Relaxed crystal structures

LaHSe (P63/mmc), relaxed in PBE:
{"group": "P6_3/mmc", "cell": {"a": 4.126, "c": 8.056}, "sites": [["La", "2c", "1/3", "2/3", 0.25], ["H", "2d", "1/3", "2/3", 0.75], ["Se", "2a", 0, 0, 0]]}

LaCuOSe (P4/nmm), relaxed in PBE:
{"group": "P4/nmm", "origin": 2, "cell": {"a": 4.075, "c": 8.852}, "sites": [["La", "2c", 0.25, 0.25, 0.1398], ["Se", "2c", 0.25, 0.25, 0.6684], ["Cu", "2b", 0.75, 0.25, 0.5], ["O", "2a", 0.75, 0.25, 0]]}

LaSeI (Pmmn), relaxed in PBE:
{"group": "Pmmn", "origin": 2, "cell": {"a": 4.594, "b": 5.83, "c": 10.417}, "sites": [["La", "2b", 0.25, 0.75, 0.1259], ["Se", "2a", 0.25, 0.25, 0.0618], ["I", "2a", 0.75, 0.75, 0.3415]]}

TlLaSe2 (R-3m), relaxed in PBE:
{"group": "R-3m", "cell": {"a": 4.433, "c": 23.098}, "sites": [["Tl", "3a", 0, 0, 0], ["La", "3b", 0, 0, 0.5], ["Se", "6c", 0, 0, 0.237]]}

RbLaSe4 (P4/nbm), relaxed in PBE:
{"group": "P4/nbm", "origin": 2, "cell": {"a": 6.481, "c": 8.855}, "sites": [["La", "2a", 0.25, 0.25, 0], ["Rb", "2b", 0.25, 0.25, 0.5], ["Se", "8m", 0.6176, 0.3824, 0.2073]]}

La4N2Se3 (C2/m), relaxed in PBE:
{"group": "C2/m", "cell": {"a": 14.106, "b": 4.19, "c": 10.626, "beta": 129.15}, "sites": [["La", "4i", 0.8881, 0, 0.6328], ["La", "4i", 0.2962, 0, 0.8549], ["N", "4i", 0.2937, 0, 0.6403], ["Se", "2a", 0, 0, 0], ["Se", "4i", 0.6094, 0, 0.7655]]}

La4N2Se3 (C2/c), relaxed in PBE:
{"group": "C2/c", "cell": {"a": 13.41, "b": 10.374, "c": 6.64, "beta": 90.14}, "sites": [["La", "8f", 0.3737, 0.1819, 0.9706], ["La", "8f", 0.3353, 0.4225, 0.4243], ["N", "8f", 0.2943, 0.3745, 0.0837], ["Se", "4e", 0, 0.0975, 0.25], ["Se", "8f", 0.3831, 0.1314, 0.4651]]}

La2CSe (R-3m), relaxed in PBE:
{"group": "R-3m", "cell": {"a": 4.039, "c": 21.07}, "sites": [["C", "3a", 0, 0, 0], ["Se", "3b", 0, 0, 0.5], ["La", "6c", 0, 0, 0.264]]}

LaScSe3 (Pnma), relaxed in PBE:
{"group": "Pnma", "cell": {"a": 7.574, "b": 10.079, "c": 6.835}, "sites": [["La", "4c", 0.1034, 0.25, 0.9598], ["Sc", "4b", 0, 0, 0.5], ["Se", "4c", 0.469, 0.25, 0.1251], ["Se", "8d", 0.3142, 0.0598, 0.6758]]}
